Relaxed point defects in LuNb3O6 (P-62m)

Each is one defect in a periodic cell, named by the atoms that it adds and removes. Nearby atoms may have rearranged, and its site needn't be the most stable one. Unless it was free, the lattice is the bulk crystal's, which may come from another functional.

One interstitial He atom (HeLu2Nb6O12), relaxed in r2SCAN with the lattice free:
21
Lattice="2.5262 4.3754 0 2.5262 -4.3754 0 0 0 -11.4545" pbc="T T T"
He 2.539 -1.458 -11.451
Lu 0.013 0 -11.451
O 3.443 0.015 -9.878
O 0.837 1.398 -9.878
O 3.337 2.963 -9.878
Nb 1.687 -2.896 -8.571
Nb 1.72 -0.001 -8.571
Nb 1.685 2.898 -8.571
O 0.83 -1.416 -7.264
O 3.43 0.001 -7.264
O 0.831 1.416 -7.264
Lu 0.013 0 -5.724
O 0.83 -1.416 -4.184
O 3.431 0.001 -4.184
O 0.831 1.416 -4.184
Nb 1.687 -2.896 -2.877
Nb 1.72 -0.001 -2.877
Nb 1.685 2.898 -2.877
O 3.443 0.015 -1.571
O 0.837 1.398 -1.571
O 3.337 2.963 -1.571
